Relaxed point defects in CdCuAgGeS4 (I-4)

Each is one defect in a periodic cell, named by the atoms that it adds and removes. Nearby atoms may have rearranged, and its site needn't be the most stable one. Unless it was free, the lattice is the bulk crystal's, which may come from another functional.

Cu in place of one S atom (Ag6Cd6Cu7Ge6S23, charge +2, atomic moments summing to 0.8 μB), loosely relaxed in r2SCAN:
48
Lattice="2.8456 -8.5368 -5.2621 2.8456 8.5368 -5.2621 8.5368 -2.8456 5.2621" pbc="T T T"
Ag 5.788 -2.857 -7.866
Ge 8.513 -0.033 -7.881
S 4.253 -4.456 -6.569
S 4.235 1.208 -6.631
S 7.198 -1.215 -6.512
Cu 5.392 -0.371 -5.575
Cd 8.601 -2.941 -5.276
Cu 5.555 -5.665 -5.167
Cu 5.631 5.608 -5.216
S 10.242 -1.462 -4.011
S 4.465 -7.18 -3.899
S 12.61 -4.281 -3.906
S 6.862 -4.249 -3.912
S 4.44 -1.38 -3.877
S 4.546 4.155 -3.885
Ge 5.643 -2.862 -2.66
Ge 11.405 -2.841 -2.691
Ge 5.796 2.655 -2.703
Ag 2.857 -5.669 -2.638
Ag 8.572 -5.701 -2.601
Cu 5.61 0.267 -2.618
Ag 8.526 5.64 -2.584
Ag 2.725 0.142 -2.469
Ag 8.759 -0.2 -2.432
S 10.03 -9.737 -1.37
S 9.92 -3.906 -1.378
S 6.918 -1.466 -1.393
S 9.973 1.713 -1.424
S 7.092 3.958 -1.368
S 7.166 -7.463 -1.347
S 4.298 -4.034 -1.291
S 1.422 -1.703 -1.33
S 4.254 1.713 -1.18
Cd 6.149 -5.456 -0.387
Cd 11.283 -5.615 -0.128
Cu 8.513 -2.628 -0.076
Cu 8.665 -8.578 0.016
Cd 11.398 0.091 -0.039
Cu 8.577 2.898 -0.044
Cd 11.375 5.647 -0.033
Cd 5.59 0.104 0.321
S 9.764 -7.06 1.291
S 7.428 -4.168 1.306
S 9.76 -1.32 1.3
S 7.431 1.455 1.33
S 3.97 -1.47 1.376
Ge 8.57 -5.66 2.565
Ge 8.569 0.028 2.631

Cu in place of one S atom (Ag6Cd6Cu7Ge6S23, charge -2, atomic moments summing to 0.7 μB), relaxed in r2SCAN:
48
Lattice="2.8456 -8.5368 -5.2621 2.8456 8.5368 -5.2621 8.5368 -2.8456 5.2621" pbc="T T T"
Ag 5.43 -2.648 -7.85
Ag 5.737 2.968 -7.716
S 7.274 -1.328 -6.666
S 4.191 -4.511 -6.567
S 4.803 1.434 -5.923
Cu 5.588 -0.621 -5.483
Cu 11.35 -0.046 -5.313
Cd 2.849 8.408 -5.259
Cu 5.56 -5.699 -5.175
Cd 8.611 -2.967 -5.207
Cu 5.702 5.575 -5.212
Cd 2.952 2.942 -5.136
Cd 8.66 2.471 -4.938
Cu 6.38 1.486 -4.401
S 12.441 -4.238 -4.083
S 9.981 -1.316 -4.026
S 4.423 -7.184 -3.882
S 6.809 -4.242 -3.932
S 4.432 -1.533 -3.837
S 4.423 4.436 -3.714
Ag 8.289 0.395 -3.076
Ge 5.74 -8.534 -2.659
Ag 8.624 -5.566 -2.68
Ge 5.669 2.798 -2.671
Ge 11.537 -2.517 -2.64
Ag 2.858 0.108 -2.561
Ag 8.55 5.6 -2.644
Ge 5.711 -2.876 -2.538
S 7.199 -7.323 -1.48
S 7.154 -1.521 -1.461
S 10.015 -3.939 -1.389
S 10.044 1.564 -1.408
S 10.001 -9.769 -1.331
S 1.49 -1.723 -1.349
S 7.091 3.974 -1.337
S 4.242 1.724 -1.202
S 4.509 -4.085 -1.101
Cd 11.265 -5.643 -0.071
Cu 8.538 -2.774 -0.099
Cu 8.56 2.721 -0.12
Cd 5.686 0.004 -0.036
S 9.767 -7.168 1.333
S 7.451 -4.321 1.298
S 4.057 -1.41 1.297
S 9.724 -1.378 1.301
S 7.372 1.372 1.303
Ge 8.602 -5.728 2.62
Ge 8.522 -0.024 2.625

Cu in place of one Ge atom (Ag6Cd6Cu7Ge5S24, charge -3), relaxed in r2SCAN:
48
Lattice="2.8456 -8.5368 -5.2621 2.8456 8.5368 -5.2621 8.5368 -2.8456 5.2621" pbc="T T T"
Cd 5.695 -0.026 -10.501
Ag 5.782 -2.957 -7.99
Ge 8.544 -0.061 -7.893
Ag 5.657 2.879 -7.791
S 4.247 -4.527 -6.556
S 7.167 -1.244 -6.594
S 4.224 1.165 -6.53
Cd 8.642 -2.936 -5.343
Cd 2.852 -2.841 -5.269
Cu 5.742 -0.024 -5.279
Cu 11.365 -0.014 -5.275
Cu 5.688 -5.748 -5.204
Cd 8.441 2.746 -5.223
Cd 2.905 2.966 -5.203
S 6.853 -4.216 -3.952
S 4.507 -1.446 -3.953
S 6.843 1.42 -3.974
S 4.565 4.252 -3.993
S 4.462 -7.159 -3.85
S 12.607 -4.255 -3.854
S 10.205 -1.443 -3.906
Ag 8.555 -5.68 -2.706
Ag 8.46 0.029 -2.748
Ge 11.33 2.852 -2.655
Ge 5.691 -2.834 -2.629
Ge 11.401 -2.826 -2.617
Ag 2.929 0.081 -2.551
Cu 5.696 2.836 -2.618
Ag 8.512 5.631 -2.506
S 7.11 -7.358 -1.384
S 1.367 -1.603 -1.43
S 9.953 1.664 -1.364
S 10.003 -9.732 -1.329
S 4.297 -3.975 -1.299
S 9.971 -4.019 -1.33
S 7.071 -1.636 -1.318
S 4.264 1.702 -1.287
S 7.131 3.984 -1.307
Cd 5.6 0.083 -0.066
Cu 2.749 -2.786 -0.039
Cu 8.515 -2.816 0.003
Cu 8.563 2.892 0.025
S 9.709 -7.089 1.32
S 7.329 -4.311 1.264
S 4.037 -1.425 1.318
S 9.734 -1.38 1.306
S 7.396 1.381 1.302
Ge 8.557 -0.001 2.625

Cu in place of one Ge atom (Ag6Cd6Cu7Ge5S24, charge -2, atomic moments summing to 0.9 μB), relaxed in r2SCAN:
48
Lattice="2.8456 -8.5368 -5.2621 2.8456 8.5368 -5.2621 8.5368 -2.8456 5.2621" pbc="T T T"
Cd 5.697 -0.01 -10.513
Ag 5.786 -2.956 -7.972
Ge 8.537 -0.04 -7.887
Ag 5.659 2.874 -7.807
S 4.254 -4.526 -6.568
S 7.165 -1.246 -6.591
S 4.221 1.159 -6.554
Cd 8.63 -2.931 -5.307
Cd 2.853 -2.843 -5.269
Cu 5.742 -0.021 -5.291
Cu 11.368 -0.017 -5.273
Cu 5.624 5.724 -5.281
Cu 5.685 -5.748 -5.212
Cd 8.46 2.777 -5.235
Cd 2.896 2.925 -5.216
S 6.816 1.453 -3.999
S 4.581 4.223 -3.997
S 4.462 -7.153 -3.858
S 12.612 -4.251 -3.867
S 6.854 -4.226 -3.945
S 4.505 -1.442 -3.949
S 10.197 -1.434 -3.902
Ag 8.55 -5.691 -2.692
Ag 8.448 0.055 -2.739
Ge 11.346 2.847 -2.653
Ge 5.696 -2.829 -2.638
Ge 11.387 -2.838 -2.622
Ag 2.898 0.065 -2.558
Cu 5.699 2.838 -2.612
Ag 8.525 5.647 -2.529
S 7.1 -7.356 -1.361
S 1.378 -1.636 -1.39
S 9.961 1.661 -1.355
S 10.004 -9.72 -1.334
S 4.306 -3.981 -1.316
S 9.969 -4.024 -1.331
S 7.07 -1.627 -1.326
S 4.254 1.681 -1.289
S 7.138 4.013 -1.305
Cu 8.509 -2.815 -0.004
Cd 5.603 0.072 -0.048
Cu 8.567 2.893 0.015
S 9.712 -7.092 1.319
S 7.341 -4.309 1.279
S 4.033 -1.416 1.339
S 9.727 -1.385 1.307
S 7.39 1.385 1.3
Ge 8.555 0.004 2.62

Cd in place of one S atom (Ag6Cd7Cu6Ge6S23, charge +2), relaxed in r2SCAN:
48
Lattice="2.8456 -8.5368 -5.2621 2.8456 8.5368 -5.2621 8.5368 -2.8456 5.2621" pbc="T T T"
Ag 5.74 -2.725 -7.755
S 4.24 -4.467 -6.589
S 4.216 1.21 -6.632
S 7.281 -1.155 -6.443
Cu 5.321 -0.506 -5.714
Cu 5.622 -5.663 -5.233
Cd 8.594 -2.998 -5.185
Cd 2.857 2.902 -5.216
Cu 5.642 5.66 -5.214
Cd 6.923 0.91 -4.122
S 10.245 -1.467 -4.018
S 4.483 -7.13 -3.918
S 12.586 -4.274 -3.928
S 6.823 -4.241 -3.894
S 4.415 -1.4 -3.9
S 4.489 4.278 -3.856
Ge 5.703 -8.501 -2.653
Ge 11.385 -2.862 -2.673
Ag 8.539 -5.695 -2.606
Ag 2.876 -5.637 -2.619
Ge 5.662 -2.798 -2.648
Ag 2.789 0.101 -2.552
Ge 5.685 2.815 -2.629
Ag 8.524 5.706 -2.622
Ag 8.846 -0.24 -2.372
S 10.007 -9.717 -1.357
S 9.947 -3.966 -1.354
S 7.108 4.006 -1.373
S 7.119 -7.378 -1.307
S 4.291 -3.977 -1.292
S 1.418 -1.667 -1.321
S 7.023 -1.558 -1.343
S 4.259 1.721 -1.276
S 9.983 1.705 -1.339
Cd 5.973 -5.474 -0.223
Cu 8.611 -8.539 -0.034
Cd 11.305 -5.678 -0.049
Cu 8.512 -2.733 -0.046
Cu 8.51 2.851 -0.016
Cd 5.627 0.066 0.077
S 9.718 -7.092 1.328
S 3.993 -1.399 1.348
S 9.719 -1.355 1.314
S 7.352 1.425 1.333
S 7.411 -4.209 1.356
Ge 8.567 -5.675 2.621
Ge 8.542 0.033 2.622
Cd 8.53 -2.856 5.237

Cd in place of one S atom (Ag6Cd7Cu6Ge6S23, charge -2), loosely relaxed in r2SCAN:
48
Lattice="2.8456 -8.5368 -5.2621 2.8456 8.5368 -5.2621 8.5368 -2.8456 5.2621" pbc="T T T"
Ag 5.407 -2.635 -7.816
S 7.258 -1.323 -6.649
S 4.151 -4.486 -6.548
S 4.78 1.379 -6.069
Cu 5.415 -0.73 -5.623
Cd 8.521 -3.059 -5.268
Cd 2.844 8.392 -5.258
Cd 3.002 2.903 -5.152
Cu 5.692 5.535 -5.176
Cu 5.402 -5.664 -5.068
Cd 8.92 2.476 -5.018
Cd 6.614 1.312 -4.371
S 10.022 -1.436 -4.216
S 12.43 -4.219 -4.052
S 6.735 -4.229 -3.907
S 4.344 -7.211 -3.812
S 4.383 -1.499 -3.828
S 4.377 4.409 -3.683
Ag 8.737 0.363 -3.043
Ag 8.658 -5.503 -2.769
Ge 5.728 -8.549 -2.665
Ge 11.48 -2.479 -2.686
Ag 8.528 5.598 -2.618
Ge 5.689 -2.826 -2.521
Ag 2.842 0.142 -2.514
Ge 5.5 2.724 -2.549
Ag 2.912 -5.465 -2.45
S 7.293 -7.343 -1.624
S 7.149 -1.465 -1.478
S 9.985 -3.91 -1.409
S 7.056 3.931 -1.362
S 10.029 -9.783 -1.343
S 1.522 -1.727 -1.315
S 10.092 1.631 -1.328
S 4.538 -4.067 -1.067
S 4.103 1.732 -1.017
Cu 8.518 -8.547 -0.102
Cd 11.219 -5.613 -0.089
Cu 8.546 -2.704 -0.119
Cu 8.528 2.765 -0.089
Cd 5.656 -0.001 -0.013
S 9.738 -7.153 1.329
S 7.506 -4.244 1.331
S 4.035 -1.44 1.308
S 9.751 -1.36 1.301
S 7.379 1.359 1.287
Ge 8.626 -5.688 2.639
Ge 8.529 -0.019 2.621

Cd in place of one S atom (Ag6Cd7Cu6Ge6S23, charge -4), loosely relaxed in r2SCAN:
48
Lattice="2.8456 -8.5368 -5.2621 2.8456 8.5368 -5.2621 8.5368 -2.8456 5.2621" pbc="T T T"
Ag 5.163 -2.67 -7.822
S 7.292 -1.372 -6.837
S 4.075 -4.541 -6.484
S 4.925 1.586 -6.189
Cu 5.468 -0.59 -6.002
Cd 2.964 8.397 -5.271
Cd 8.347 -3.05 -5.175
Cd 3.047 2.813 -5.157
Cu 5.471 -5.612 -5.007
Cu 5.717 5.406 -4.977
Cd 8.938 2.25 -4.781
S 10.066 -1.466 -4.324
Cd 6.514 1.179 -4.266
S 12.44 -4.151 -4.155
S 4.35 -1.254 -4.243
S 4.385 -7.176 -3.791
S 6.537 -4.052 -3.812
S 4.207 4.409 -3.568
Ag 8.425 -5.45 -2.891
Ag 8.621 0.169 -2.935
Ge 11.436 -2.445 -2.751
Ge 5.802 -8.528 -2.693
Ag 8.475 5.481 -2.676
Ag 2.976 0.082 -2.585
Ge 5.447 2.769 -2.556
Ag 3.122 -5.127 -2.377
Ge 5.272 -2.678 -2.293
S 7.317 -7.329 -1.569
S 9.878 -3.902 -1.588
S 10.045 -9.864 -1.419
S 7.229 -1.436 -1.449
S 1.644 -1.801 -1.258
S 10.165 1.579 -1.343
S 6.981 3.945 -1.296
S 4.105 1.733 -1.004
S 4.602 -4.421 -0.488
Cd 11.188 -5.482 -0.184
Cu 8.579 2.749 -0.158
Cu 8.65 -8.568 -0.121
Cu 8.557 -2.734 -0.136
Cd 5.764 0.034 -0.078
S 9.864 -7.146 1.304
S 4.093 -1.403 1.252
S 9.772 -1.39 1.327
S 7.399 1.428 1.327
S 7.586 -4.345 1.363
Ge 8.531 -0.028 2.597
Ge 8.737 -5.727 2.668

Cd in place of one S atom (Ag6Cd7Cu6Ge6S23, charge +1, atomic moments summing to 0.7 μB), relaxed in r2SCAN:
48
Lattice="2.8456 -8.5368 -5.2621 2.8456 8.5368 -5.2621 8.5368 -2.8456 5.2621" pbc="T T T"
Ag 5.711 -2.765 -7.783
S 4.209 -4.468 -6.571
S 4.226 1.208 -6.613
S 7.278 -1.205 -6.51
Cu 5.365 -0.495 -5.694
Cu 5.56 -5.646 -5.168
Cd 8.599 -2.976 -5.197
Cd 2.863 2.921 -5.211
Cu 5.635 5.661 -5.24
Cd 7.002 1.01 -4.167
S 10.26 -1.461 -4.01
S 4.45 -7.149 -3.869
S 12.585 -4.263 -3.924
S 6.815 -4.213 -3.901
S 4.429 -1.393 -3.896
S 4.475 4.288 -3.859
Ge 5.728 -8.526 -2.661
Ag 8.586 -5.631 -2.679
Ge 11.397 -2.848 -2.666
Ag 2.876 -5.6 -2.572
Ge 5.667 -2.795 -2.623
Ge 5.634 2.756 -2.617
Ag 8.52 5.674 -2.616
Ag 2.811 0.115 -2.539
Ag 8.841 -0.205 -2.392
S 10.011 -9.739 -1.357
S 7.21 -7.378 -1.433
S 7.075 4.005 -1.364
S 4.339 -3.988 -1.258
S 9.957 -3.953 -1.348
S 1.419 -1.667 -1.347
S 7.034 -1.538 -1.342
S 9.985 1.721 -1.332
S 4.182 1.737 -1.19
Cd 5.895 -5.669 -0.123
Cu 8.601 -8.532 -0.043
Cd 11.304 -5.661 -0.027
Cu 8.509 -2.727 -0.044
Cd 0.011 -0.02 -0.022
Cu 8.506 2.878 -0.014
Cd 5.609 0.079 0.063
S 9.717 -7.093 1.331
S 7.398 -4.235 1.309
S 4.002 -1.424 1.321
S 9.728 -1.355 1.315
S 7.374 1.41 1.31
Ge 8.551 -5.664 2.604
Ge 8.538 0.021 2.625

Cd in place of one S atom (Ag6Cd7Cu6Ge6S23, charge -3, atomic moments summing to 0.7 μB), loosely relaxed in r2SCAN:
48
Lattice="2.8456 -8.5368 -5.2621 2.8456 8.5368 -5.2621 8.5368 -2.8456 5.2621" pbc="T T T"
Ag 5.316 -2.652 -7.827
S 7.278 -1.356 -6.726
S 4.121 -4.497 -6.518
S 4.826 1.457 -6.129
Cu 5.433 -0.675 -5.789
Cd 8.511 -3.049 -5.242
Cd 3.017 2.878 -5.155
Cd 2.896 8.395 -5.25
Cu 5.71 5.468 -5.106
Cu 5.418 -5.652 -5.046
Cd 8.898 2.394 -4.906
Cd 6.567 1.245 -4.323
S 10.047 -1.427 -4.232
S 12.428 -4.196 -4.096
S 4.357 -1.377 -4.007
S 6.692 -4.158 -3.911
S 4.36 -7.197 -3.79
S 4.31 4.419 -3.638
Ag 8.665 0.287 -2.971
Ag 8.539 -5.499 -2.831
Ge 5.76 -8.547 -2.672
Ge 11.459 -2.488 -2.689
Ag 2.879 0.104 -2.558
Ge 5.468 2.738 -2.561
Ag 8.522 5.574 -2.636
Ag 2.962 -5.333 -2.44
Ge 5.566 -2.784 -2.425
S 7.289 -7.34 -1.583
S 9.918 -3.921 -1.486
S 7.235 -1.409 -1.464
S 10.041 -9.812 -1.358
S 7.042 3.925 -1.363
S 1.568 -1.756 -1.284
S 10.119 1.614 -1.336
S 4.092 1.721 -1.023
S 4.555 -4.254 -0.824
Cu 8.568 -8.56 -0.108
Cd 11.216 -5.538 -0.123
Cu 8.563 -2.708 -0.112
Cd 5.704 0.009 -0.056
Cu 8.545 2.744 -0.109
S 9.778 -7.136 1.307
S 7.533 -4.27 1.342
S 4.067 -1.424 1.281
S 9.763 -1.359 1.319
S 7.377 1.386 1.312
Ge 8.664 -5.696 2.65
Ge 8.529 -0.015 2.621

Cd in place of one Ag atom (Ag5Cd7Cu6Ge6S24, charge +1), loosely relaxed in r2SCAN:
48
Lattice="2.8456 -8.5368 -5.2621 2.8456 8.5368 -5.2621 8.5368 -2.8456 5.2621" pbc="T T T"
Ag 5.696 -2.852 -7.882
Ge 8.537 -0.014 -7.873
S 4.245 -4.524 -6.592
S 7.127 -1.173 -6.582
S 4.239 1.204 -6.58
Cu 5.713 -5.667 -5.265
Cd 8.541 -2.856 -5.281
Cu 5.688 0.005 -5.252
Cu 11.359 -0.012 -5.283
Cu 5.676 5.682 -5.25
Cd 8.566 2.816 -5.204
S 4.502 -7.141 -3.958
S 6.882 -4.246 -3.931
S 12.571 -4.247 -3.938
S 4.502 -1.452 -3.942
S 10.193 -1.441 -3.945
S 6.862 1.445 -3.925
S 4.515 4.237 -3.933
Ge 5.697 -2.845 -2.66
Ge 11.379 -2.842 -2.671
Cd 2.854 -5.689 -2.636
Ag 8.568 -5.686 -2.636
Ag 2.857 0.011 -2.629
Ag 8.52 -0.019 -2.62
Ge 5.688 2.844 -2.62
Ge 11.389 2.837 -2.613
S 9.98 -9.716 -1.338
S 7.089 -7.342 -1.344
S 4.301 -4.046 -1.312
S 9.989 -3.99 -1.341
S 1.421 -1.677 -1.338
S 7.062 -1.681 -1.322
S 4.291 1.665 -1.322
S 9.983 1.656 -1.337
S 7.1 4.024 -1.336
Cd 11.405 -5.659 -0.071
Cu 8.519 -2.841 -0.006
Cd 5.69 0.008 0.007
Cu 8.541 2.844 -0.005
Cd 11.343 0.019 0.054
S 9.735 -7.098 1.293
S 7.387 -4.306 1.333
S 4.009 -1.388 1.324
S 9.704 -1.418 1.333
S 7.368 1.396 1.317
Ag 5.693 -2.845 2.622
Ge 8.534 -0.003 2.622
Cd 8.52 -2.875 5.207

Cd in place of one Ge atom (Ag6Cd7Cu6Ge5S24, charge -2), loosely relaxed in r2SCAN:
48
Lattice="2.8456 -8.5368 -5.2621 2.8456 8.5368 -5.2621 8.5368 -2.8456 5.2621" pbc="T T T"
Cd 5.701 -0.015 -10.5
Ag 5.716 -2.964 -7.879
Ge 8.537 -0.074 -7.896
Ag 5.624 2.896 -7.793
S 7.172 -1.275 -6.605
S 4.234 -4.535 -6.527
S 4.226 1.163 -6.531
Cu 5.72 -0.07 -5.326
Cd 8.517 2.778 -5.329
Cd 8.614 -2.86 -5.239
Cu 5.625 -5.726 -5.135
S 6.998 1.31 -4.105
S 4.394 4.37 -4.134
S 4.51 -1.45 -3.969
S 6.854 -4.22 -3.937
S 10.244 -1.414 -3.886
S 4.434 -7.166 -3.809
S 12.644 -4.24 -3.827
Ag 8.566 -5.677 -2.704
Ag 8.491 -0.03 -2.665
Ge 11.32 2.863 -2.67
Ge 5.686 -2.828 -2.638
Ge 11.411 -2.83 -2.618
Ag 2.898 0.039 -2.645
Cd 5.703 2.859 -2.622
S 7.139 -7.389 -1.414
S 1.34 -1.586 -1.449
S 9.924 1.687 -1.39
S 10.017 -9.72 -1.322
S 4.292 -3.978 -1.323
S 9.974 -4.014 -1.343
S 7.066 -1.65 -1.314
S 4.144 1.556 -1.15
S 7.268 4.15 -1.157
Cu 2.777 -2.752 -0.111
Cu 8.539 -8.542 -0.016
Cd 11.365 -5.68 -0.006
Cu 8.528 -2.822 -0.009
Cd 5.644 0.018 0.023
Cd 11.355 0.07 -0.034
Cu 8.632 2.87 0.093
S 7.327 -4.303 1.241
S 9.698 -7.077 1.321
S 4.012 -1.459 1.319
S 9.723 -1.384 1.305
S 7.41 1.382 1.315
Ge 8.563 -0.003 2.637
Ag 5.734 -2.851 2.665

Cd in place of one Ge atom (Ag6Cd7Cu6Ge5S24, charge -1, atomic moments summing to 0.8 μB), loosely relaxed in r2SCAN:
48
Lattice="2.8456 -8.5368 -5.2621 2.8456 8.5368 -5.2621 8.5368 -2.8456 5.2621" pbc="T T T"
Cd 5.7 0.001 -10.508
Ag 5.705 -2.943 -7.885
Ge 8.54 -0.058 -7.885
Ag 5.63 2.888 -7.806
S 7.176 -1.279 -6.605
S 4.239 -4.524 -6.536
S 4.234 1.158 -6.536
Cu 5.725 -0.08 -5.322
Cd 8.528 2.783 -5.323
Cu 5.623 -5.732 -5.153
Cd 8.607 -2.859 -5.21
S 6.993 1.308 -4.106
S 4.396 4.377 -4.124
S 4.501 -1.447 -3.956
S 6.846 -4.227 -3.933
S 10.25 -1.415 -3.886
S 4.442 -7.163 -3.818
S 12.636 -4.232 -3.845
Ag 8.564 -5.683 -2.701
Ag 8.495 -0.029 -2.677
Ge 5.685 -2.827 -2.635
Ge 11.401 -2.836 -2.608
Ag 2.871 0.032 -2.638
Cd 5.707 2.853 -2.609
S 7.143 -7.387 -1.402
S 1.341 -1.604 -1.429
S 9.925 1.679 -1.392
S 10.021 -9.713 -1.336
S 4.293 -3.984 -1.322
S 9.97 -4.019 -1.34
S 7.068 -1.643 -1.319
S 4.137 1.547 -1.158
S 7.271 4.164 -1.159
Cu 2.777 -2.756 -0.098
Cu 8.547 -8.551 -0.02
Cd 11.362 -5.68 -0.001
Cu 8.521 -2.816 -0.013
Cd 5.647 0.012 0.025
Cd 11.359 0.057 -0.031
Cu 8.634 2.874 0.07
S 9.701 -7.084 1.321
S 7.33 -4.294 1.255
S 4.012 -1.454 1.33
S 9.727 -1.389 1.304
S 7.408 1.385 1.308
Ge 8.481 -5.682 2.585
Ge 8.57 0.001 2.632
Ag 5.723 -2.841 2.652

Ge in place of one S atom (Ag6Cd6Cu6Ge7S23, charge -2), loosely relaxed in r2SCAN:
48
Lattice="2.8456 -8.5368 -5.2621 2.8456 8.5368 -5.2621 8.5368 -2.8456 5.2621" pbc="T T T"
Ag 5.592 -2.906 -7.93
Ag 5.7 2.851 -7.813
S 7.125 -1.237 -6.717
S 4.163 -4.489 -6.566
S 4.275 1.152 -6.55
Cu 5.65 -0.14 -5.381
Cd 8.504 -2.811 -5.291
Cu 5.618 -5.631 -5.226
Cd 2.98 2.901 -5.216
Cu 5.724 5.664 -5.244
Cd 8.482 2.807 -5.096
S 12.576 -4.234 -3.966
S 4.457 -1.445 -3.954
S 10.177 -1.428 -3.978
Ge 6.967 1.155 -3.999
S 4.484 -7.139 -3.93
S 6.831 -4.185 -3.942
S 4.539 4.3 -3.85
Ge 5.714 -8.533 -2.658
Ag 8.537 -5.635 -2.679
Ge 11.397 -2.793 -2.679
Ge 5.803 2.73 -2.713
Ge 5.656 -2.812 -2.617
Ag 8.579 -0.048 -2.551
Ag 2.895 0.069 -2.57
Ge 11.381 2.842 -2.607
Ag 8.521 5.619 -2.632
S 7.12 -7.32 -1.415
S 9.995 -4.021 -1.368
S 9.983 -9.735 -1.348
S 4.327 -4.026 -1.322
S 1.449 -1.677 -1.339
S 10.022 1.676 -1.257
S 4.236 1.773 -1.273
S 7.046 4.057 -1.286
S 7.057 -1.711 -1.244
Cu 8.497 -8.528 -0.057
Cd 5.658 0.079 -0.096
Cd 11.298 -5.686 0.048
Cu 8.625 -2.823 -0.001
Cd 0.027 -0.023 -0.027
Cu 8.509 2.882 -0.011
S 7.447 -4.265 1.327
S 4.068 -1.378 1.299
S 9.766 -1.347 1.319
S 7.36 1.4 1.303
S 9.68 -7.139 1.36
Ge 8.518 0 2.61

Ge in place of one S atom (Ag6Cd6Cu6Ge7S23, charge -1, atomic moments summing to 0.6 μB), relaxed in r2SCAN:
48
Lattice="2.8456 -8.5368 -5.2621 2.8456 8.5368 -5.2621 8.5368 -2.8456 5.2621" pbc="T T T"
Ag 5.646 -2.911 -7.933
Ag 5.708 2.876 -7.809
S 7.134 -1.232 -6.682
S 4.182 -4.487 -6.582
S 4.252 1.154 -6.564
Cd 8.513 -2.817 -5.268
Cu 5.601 -0.179 -5.34
Cu 5.616 -5.63 -5.22
Cd 2.913 2.903 -5.248
Cd 8.571 2.799 -5.071
S 12.588 -4.239 -3.954
S 10.232 -1.447 -3.974
Ge 6.931 1.193 -4.027
S 4.481 -7.131 -3.916
S 6.84 -4.196 -3.937
S 4.408 -1.496 -3.93
S 4.539 4.262 -3.906
Ge 5.705 -8.531 -2.652
Ag 8.544 -5.649 -2.683
Ge 11.406 -2.835 -2.664
Ge 5.761 2.764 -2.667
Ge 5.657 -2.836 -2.619
Ag 8.619 -0.074 -2.552
Ag 2.887 0.07 -2.567
Ag 8.525 5.628 -2.629
S 9.989 -9.729 -1.357
S 7.122 -7.326 -1.413
S 9.986 -4.009 -1.368
S 4.362 -4.044 -1.276
S 1.443 -1.676 -1.325
S 7.048 -1.645 -1.296
S 9.99 1.698 -1.318
S 4.236 1.764 -1.261
S 7.047 4.067 -1.286
Cu 8.508 -8.521 -0.067
Cd 11.283 -5.716 0.01
Cu 2.881 -2.873 0.005
Cu 8.597 -2.786 -0.036
Cd 0.028 -0.002 -0.027
Cd 5.633 0.073 -0.03
Cu 8.516 2.888 -0.014
S 7.459 -4.233 1.319
S 4.045 -1.394 1.315
S 9.76 -1.356 1.314
S 7.37 1.404 1.297
S 9.682 -7.138 1.359
Ge 8.554 -5.671 2.634
Ge 8.526 0.003 2.606

Ge in place of one Ag atom (Ag5Cd6Cu6Ge7S24, charge +3), loosely relaxed in r2SCAN:
48
Lattice="2.8456 -8.5368 -5.2621 2.8456 8.5368 -5.2621 8.5368 -2.8456 5.2621" pbc="T T T"
Ag 5.713 -2.835 -7.873
Ge 8.55 -0.015 -7.794
S 4.249 -4.54 -6.646
S 4.359 1.344 -6.648
S 7.118 -1.161 -6.547
Cd 8.55 -2.855 -5.265
Cu 5.669 0.066 -5.272
Cu 5.702 5.66 -5.257
Cu 5.643 -5.696 -5.241
Cd 2.816 2.908 -5.157
Cd 8.529 2.738 -5.135
S 4.47 -1.427 -3.976
S 10.205 -1.388 -3.951
S 4.396 -7.037 -3.874
S 6.873 -4.275 -3.942
S 12.604 -4.237 -3.949
S 4.529 4.25 -3.9
S 6.841 1.406 -3.838
Ge 5.675 -2.848 -2.742
Ge 11.398 -2.816 -2.742
Ge 2.867 -5.698 -2.639
Ag 8.616 -5.639 -2.606
Ag 8.474 -0.108 -2.559
Ag 2.837 0.029 -2.63
Ge 5.667 2.848 -2.575
Ge 11.388 2.816 -2.544
S 9.956 -9.739 -1.429
S 4.182 -4.167 -1.386
S 7.127 -7.318 -1.322
S 10.064 -3.922 -1.323
S 6.958 -1.764 -1.278
S 1.439 -1.677 -1.321
S 9.96 1.631 -1.327
S 4.252 1.664 -1.292
S 7.11 4.05 -1.346
Cd 11.449 -5.677 -0.139
Cu 8.611 -8.529 -0.027
Cu 8.495 -2.866 -0.019
Cd 5.691 0.047 0.021
Cu 8.546 2.867 -0.02
S 7.44 -4.385 1.302
S 9.703 -1.431 1.286
S 3.964 -1.339 1.315
S 7.374 1.433 1.306
S 9.878 -7.217 1.38
Ag 5.679 -2.882 2.539
Ge 8.536 -0.006 2.569
Cd 8.49 -2.849 5.152

Ge in place of one Ag atom (Ag5Cd6Cu6Ge7S24, charge +1), loosely relaxed in r2SCAN:
48
Lattice="2.8456 -8.5368 -5.2621 2.8456 8.5368 -5.2621 8.5368 -2.8456 5.2621" pbc="T T T"
Ag 5.69 -2.878 -7.886
Ge 8.586 -0.072 -7.875
S 4.231 -4.519 -6.572
S 7.139 -1.201 -6.599
S 4.223 1.183 -6.571
Cd 8.537 -2.862 -5.271
Cd 2.876 -2.786 -5.316
Cu 5.741 0.032 -5.281
Cu 5.655 5.665 -5.286
Cu 5.682 -5.662 -5.245
Cu 11.413 -0.027 -5.238
Cd 8.567 2.82 -5.24
S 4.583 -7.212 -3.959
S 4.533 -1.422 -3.957
S 12.555 -4.264 -3.92
S 6.883 -4.249 -3.92
S 10.198 -1.451 -3.936
S 6.872 1.468 -3.931
S 4.507 4.233 -3.94
Ge 2.842 -5.7 -2.733
Ge 11.356 -2.864 -2.652
Ge 5.712 -2.822 -2.666
Ag 8.536 -5.727 -2.628
Ag 2.875 0.016 -2.631
Ag 8.544 0.017 -2.646
Ge 5.681 2.846 -2.619
Ge 11.342 2.898 -2.616
Ag 8.536 5.702 -2.612
S 10.006 -9.731 -1.3
S 7.103 -7.393 -1.315
S 4.297 -4.04 -1.347
S 9.952 -4.01 -1.337
S 1.409 -1.654 -1.348
S 7.083 -1.65 -1.345
S 4.288 1.674 -1.311
S 9.97 1.684 -1.332
S 7.087 4.021 -1.328
Cu 8.513 -2.818 -0.009
Cd 5.689 0.004 0.002
Cd 11.336 0.028 0.036
Cu 8.517 2.843 0.007
Cd 11.375 5.645 -0.003
S 9.678 -7.001 1.29
S 7.334 -4.257 1.325
S 4.042 -1.445 1.309
S 9.711 -1.411 1.339
S 7.36 1.384 1.333
Ge 8.533 -0.011 2.637
